Relaxed structures: amorphous Co45Fe29P17B9

A learned potential made each cell by melting and quenching, and DFT then relaxed it at 0 K.

A cell of the glass, with its volume free (B9Co44Fe29P17), relaxed in r2SCAN:
99
Lattice="10.2039 0 0 0 10.2039 0 0 0 10.2039" pbc="T T T"
Co 1.737 0.874 0.101
Co 4.484 3.842 0.104
B 1.189 9.148 0.082
Co 7.363 9.616 0.148
Fe 5.837 1.639 0.235
B 4.34 0.15 0.329
P 2.524 2.937 0.471
Fe 4.886 8.121 0.5
Co 5.993 5.657 0.718
Fe 8.08 1.536 1.043
Co 7.399 7.602 1.211
Co 0.518 2.57 1.351
Co 0.083 8.05 1.382
P 6.522 3.545 1.497
P 9.036 6.213 1.47
Fe 2.821 9.547 1.505
Fe 3.835 1.642 1.705
Co 8.738 4.046 1.74
Co 0.29 0.171 1.835
Co 3.764 5.954 1.783
Fe 5.779 9.961 1.967
Fe 0.904 5.459 2.084
P 2.149 7.386 2.12
Co 8.379 9.652 2.228
B 5.684 6.922 2.277
Fe 2.603 3.782 2.873
Co 7.284 5.869 2.945
Co 6.337 1.907 3.018
Co 4.259 8.175 2.974
Fe 5.093 4.35 3.051
Co 8.815 1.92 3.179
P 0.207 3.537 3.248
P 3.594 0.01 3.492
Fe 1.402 1.406 3.512
Fe 9.129 7.883 3.603
Co 1.568 8.873 3.592
Co 6.706 8.273 3.66
B 7.417 0.226 3.778
Co 3.931 2.083 4.037
Fe 9.417 5.467 4.038
Co 2.832 6.395 4.033
Co 7.594 3.852 4.223
Co 9.62 0.128 4.316
Co 5.282 6.394 4.322
Co 5.571 0.027 4.707
P 0.82 7.066 4.731
P 5.707 3.023 4.873
Fe 1.388 4.814 4.892
Co 9.839 2.896 5.286
Co 3.972 4.309 5.286
Co 7.497 6.528 5.342
Fe 3.772 8.311 5.257
Co 2.606 0.258 5.379
Fe 7.614 1.625 5.466
Fe 2.135 2.652 5.506
Fe 8.004 9.067 5.55
B 0.739 1.071 5.664
Fe 0.57 9.075 5.894
P 8.64 4.638 6.031
P 4.169 6.222 6.272
Co 9.738 6.723 6.54
Fe 5.936 8.008 6.543
Fe 4.461 2.104 6.551
Co 2.025 6.845 6.582
P 6.463 0.252 6.813
Co 6.687 3.601 6.785
Fe 9.382 0.646 7.037
B 0.546 2.343 6.998
Co 4.347 10.004 7.016
P 2.505 8.934 7.095
Co 0.857 4.47 7.188
B 7.907 7.498 7.238
B 9.336 8.625 7.267
Co 1.716 0.799 7.611
P 2.625 3.046 7.595
Co 9.015 3.21 7.704
Co 7.963 5.585 7.881
Co 3.169 5.119 7.962
Co 4.106 7.534 8.094
Co 7.759 9.324 8.089
Fe 5.642 5.312 8.217
Fe 0.816 8.447 8.402
P 5.505 2.845 8.511
Fe 7.558 1.49 8.62
P 1.049 6.214 8.6
Co 3.712 1.71 9.045
Co 0.956 2.71 9.024
Co 6.538 7.43 9.024
Fe 5.552 9.831 8.96
Fe 9.03 7.487 9.245
Fe 3.05 9.467 9.228
Fe 9.678 0.086 9.636
Fe 7.25 3.904 9.565
Co 9.645 5.032 9.658
P 4.079 6.026 9.809
P 9.222 2.852 9.904
B 7.695 5.953 9.915
Co 2.044 4.947 10.2
Co 2.319 7.414 10.188

A cell of the glass, with its volume free (B9Co46Fe29P17), relaxed in r2SCAN:
101
Lattice="10.2899 0 0 0 10.2899 0 0 0 10.2899" pbc="T T T"
B 4.871 9.64 0.174
B 5.783 0.82 0.322
Co 1.766 4.441 0.495
P 9.756 6.764 0.482
Fe 7.923 8.156 0.534
Co 3.56 0.784 0.628
Co 5.275 7.689 0.619
P 8.972 0.331 0.671
Co 0.032 8.888 0.681
Fe 9.834 2.486 1.158
P 1.816 2.16 1.264
Co 1.524 6.786 1.307
Fe 3.216 8.636 1.312
Fe 7.808 5.786 1.369
Fe 7.394 1.664 1.537
Co 5.977 4.045 1.596
Co 3.566 3.369 1.666
Fe 3.789 5.811 1.74
Fe 10.121 4.871 1.826
B 5.829 6.19 1.762
Fe 6.086 9.628 1.892
Co 5.22 1.708 2.214
P 8.228 3.692 2.201
Co 0.868 0.503 2.276
B 1.875 5.17 2.486
P 1.248 8.657 2.53
Co 9.772 7.25 2.721
Co 7.025 7.535 2.737
Fe 8.541 9.491 2.67
Co 4.622 7.785 3.099
Co 1.192 3.093 3.174
B 4.814 3.478 3.274
Fe 9.315 1.646 3.417
P 4.743 0.066 3.636
Co 5.789 5.379 3.562
Co 3.34 1.933 3.735
Co 6.822 3.211 3.726
Co 2.324 6.989 3.805
Co 6.971 0.821 3.896
Co 3.198 4.64 3.906
Fe 8.35 5.411 3.858
Co 2.626 9.648 3.943
Co 0.681 5.205 4.157
Co 0.052 9.452 4.274
Co 8.489 7.771 4.679
Co 1.131 1.274 4.818
Co 6.094 8.891 4.798
Co 9.605 3.51 4.955
P 0.154 7.138 5.045
P 8.167 9.791 5.045
Fe 4.692 6.236 5.304
P 3.765 8.351 5.299
Co 4.636 3.506 5.389
P 6.884 6.69 5.42
P 7.093 2.354 5.644
B 2.964 1.736 5.661
Co 1.932 3.514 5.652
Co 5.093 1.033 5.775
Co 9.053 1.32 5.774
Co 6.81 4.522 5.895
Fe 1.617 8.482 6.061
B 3.233 4.986 6.169
Co 9.028 5.686 6.217
Co 1.321 5.956 6.492
Fe 9.845 9.608 6.63
Co 3.049 10.243 6.612
Co 7.629 8.533 6.893
P 0.246 4.125 7.01
Fe 5.193 8.929 7.041
Fe 7.122 0.475 7.167
Fe 3.511 6.855 7.167
Co 1.078 1.767 7.291
Co 3.591 2.428 7.355
Fe 8.537 3.135 7.428
Co 5.974 2.674 7.513
Co 6.638 6.418 7.582
Fe 4.681 4.759 7.827
Fe 9.775 7.482 7.762
P 9.405 1.172 8.086
Fe 2.356 4.371 8.103
P 6.969 4.421 8.347
P 1.741 7.486 8.275
Co 1.063 9.503 8.351
Fe 4.935 0.736 8.516
P 2.637 0.665 8.648
B 7.874 7.754 8.685
P 5.089 7.239 8.759
Co 8.882 9.581 8.983
Fe 3.541 8.885 9.087
Fe 0.648 5.725 9.169
Co 8.415 5.93 9.242
Co 6.417 9.233 9.18
Co 7.414 1.427 9.346
Fe 0.01 3.315 9.25
Co 2.699 2.599 9.589
Fe 3.181 6.383 9.744
Fe 0.677 0.894 9.964
Fe 5.267 2.807 9.963
B 3.744 4.382 10.028
Fe 5.71 5.407 10.02
Co 7.889 3.651 10.207

A cell of the glass, with its volume free (B9Co44Fe29P17), relaxed in r2SCAN:
99
Lattice="10.212 0 0 0 10.212 0 0 0 10.212" pbc="T T T"
B 2.71 0.649 0.018
Fe 8.208 6.704 0.001
Co 5.283 6.366 0.115
Fe 6.423 8.522 0.052
P 0.612 9.798 0.21
Co 4.555 10.207 0.212
Co 3.649 2.401 0.437
P 0.368 5.826 0.42
Fe 7.823 3.346 0.565
Co 2.384 6.91 0.592
Co 5.361 4.151 0.918
Fe 2.821 4.627 0.874
Co 6.913 0.733 1.05
Co 0.322 3.588 0.954
B 6.937 5.393 1.004
Co 9.456 1.248 1.118
Co 2.448 9.312 1.308
Fe 0.077 7.843 1.49
Fe 1.688 1.436 1.611
P 5.816 2.35 2.027
Co 4.402 8.199 2.002
B 6.085 9.367 1.97
Co 6.557 7.079 2.1
Co 8.21 8.943 2.236
P 9.053 4.081 2.431
Fe 4.448 0.631 2.532
Fe 4.191 5.809 2.494
P 1.85 3.513 2.555
Co 0.889 5.596 2.571
Co 7.806 2.442 2.899
Co 4.003 3.309 2.937
Co 2.122 7.584 2.925
Fe 0.733 9.812 2.923
Fe 6.496 4.469 2.962
Fe 8.55 6.133 2.986
P 8.942 0.58 3.314
Co 0.032 2.42 3.369
Co 6.709 0.526 3.543
Fe 2.372 1.535 3.938
Co 5.737 8.803 3.898
Co 3.195 9.531 4.01
Co 9.981 7.83 4.108
P 7.753 7.899 4.186
Co 3.972 7.319 4.338
Fe 6.236 6.263 4.459
Fe 1.877 4.101 4.638
P 10.176 5.686 4.619
B 1.541 8.573 4.695
Co 6.04 2.767 4.776
Fe 8.252 4.114 4.855
Co 4.429 4.91 4.884
Fe 1.948 6.484 5.141
Fe 8.466 1.672 5.23
P 3.736 2.856 5.16
Fe 0.751 0.233 5.259
P 0.257 2.715 5.508
B 4.673 8.941 5.64
Fe 8.686 9.478 5.734
Fe 6.325 0.413 5.912
Fe 3.947 0.723 5.975
Fe 8.405 6.51 5.963
Co 6.608 8.224 6.073
Co 6.379 4.907 6.435
Co 4.755 6.888 6.418
Co 2.787 8.601 6.358
Fe 0.294 8.077 6.498
Co 0.287 4.739 6.603
Co 2.056 2.413 6.661
Fe 3.061 4.929 6.859
B 8.372 0.909 7.131
Co 7.057 2.571 7.112
Co 4.643 3.1 7.13
P 1.846 0.257 7.207
P 8.331 4.505 7.359
Co 9.594 2.577 7.538
P 1.742 6.785 7.484
B 5.334 1.254 7.567
Co 4.912 9.274 7.754
B 5.176 5.484 7.873
Co 7.489 9.442 7.895
P 8.711 7.714 7.998
Co 9.988 9.991 8.014
Co 6.555 7.088 8.183
Co 3.461 1.176 8.448
Fe 3.693 6.809 8.455
P 2.568 3.214 8.644
Co 1.671 5.18 8.947
Fe 2.346 9.133 8.912
Co 8.25 1.316 9.134
Co 6.777 4.798 9.078
Co 0.337 7.444 9.072
P 6.287 0.349 9.183
Co 4.175 4.495 9.177
Co 9.467 4.664 9.168
Fe 1.044 1.63 9.266
Fe 5.761 2.499 9.347
B 9.492 2.746 9.661
P 4.055 8.187 10.051
Fe 8.696 9.29 10.086

A cell of the glass, with its volume free (B9Co46Fe29P17), relaxed in r2SCAN:
101
Lattice="10.2718 0 0 0 10.2718 0 0 0 10.2718" pbc="T T T"
P 0.41 3.041 0.008
Fe 5.272 6.362 0.122
Co 6.862 0.404 0.175
Co 7.508 8.045 0.182
Co 2.548 2.643 0.256
P 5.553 8.727 0.272
Fe 4.821 1.993 0.473
Co 9.311 10.112 0.587
B 3.296 6.261 0.737
Fe 8.793 2.198 0.874
Fe 3.569 8.253 0.945
Co 0.992 8.961 1.07
Fe 2.815 0.442 1.225
Co 3.93 4.398 1.205
Co 9.741 4.845 1.153
P 6.033 4.3 1.286
Fe 9.338 7.432 1.64
Fe 1.481 6.612 1.744
Co 0.882 1.593 1.796
Co 7.469 5.87 1.755
Co 5.12 10.242 1.961
P 7 1.422 2.099
B 3.174 2.629 2.124
Co 1.646 4.07 2.319
Co 7.631 9.398 2.262
Fe 5.816 7.678 2.362
B 9.656 9.34 2.52
Co 7.744 3.596 2.619
P 9.918 3.266 2.819
Co 3.824 6.389 2.806
Co 5.259 2.655 2.85
P 3.185 9.06 2.86
Fe 9.127 1.043 3.128
Fe 1.167 9.946 3.405
Fe 3.341 1.118 3.482
Fe 5.726 5.031 3.58
Co 9.867 5.419 3.594
Co 7.908 7.191 3.594
Co 0.293 7.782 3.619
P 1.94 5.711 3.887
Co 6.645 0.591 4.038
Fe 3.312 3.721 4.02
B 6.68 8.827 3.994
Fe 1.127 2.099 4.206
Co 4.703 9.406 4.347
Co 2.628 7.887 4.554
Co 8.668 9.204 4.563
Co 5.608 7.15 4.698
Co 7.881 5.193 4.838
Co 6.827 3.011 4.887
Fe 9.24 3.181 5.006
P 10.162 0.444 5.128
B 9.33 7.056 5.053
B 5.008 3.71 5.175
Fe 4.778 1.551 5.386
Fe 3.763 5.814 5.473
Fe 2.707 10.127 5.557
Fe 1.359 4.099 5.717
Co 0.915 6.48 5.66
P 2.599 2.157 5.848
P 7.313 1.229 6.035
Co 6.435 9.331 5.983
Co 0.661 8.858 6.105
Co 7.63 7.304 6.167
Co 6.024 5.029 6.289
Co 4.272 8.217 6.456
Fe 9.333 5.57 6.702
Fe 3.696 3.843 6.841
B 5.684 6.933 6.801
Fe 8.878 9.987 6.867
Co 0.832 1.11 6.978
P 2.363 7.511 6.976
Co 5.733 2.642 7.206
P 10.01 3.204 7.164
Fe 7.786 3.729 7.309
P 4.743 10.098 7.342
B 0.3 7.254 7.602
Fe 1.69 5.476 7.815
Fe 2.494 9.585 7.877
Co 6.741 0.473 7.989
Fe 3.387 1.596 7.971
Co 4.297 6.059 7.999
Co 8.696 7.532 8.221
Co 1.544 3.084 8.318
Fe 6.933 5.893 8.329
Co 6.088 8.274 8.277
Co 0.293 9.117 8.701
Fe 9.274 1.547 8.802
Co 9.798 4.611 8.895
P 8.229 9.514 8.977
P 3.357 4.173 9.085
P 6.835 2.253 9.191
Co 5.465 4.009 9.281
Co 2.502 7.348 9.31
Co 4.34 10.152 9.541
Co 1.279 0.801 9.591
Co 0.307 6.893 9.753
B 2.412 9.336 9.893
Fe 7.735 4.115 10.049
P 8.528 6.191 10.034
Co 1.754 5.023 10.25
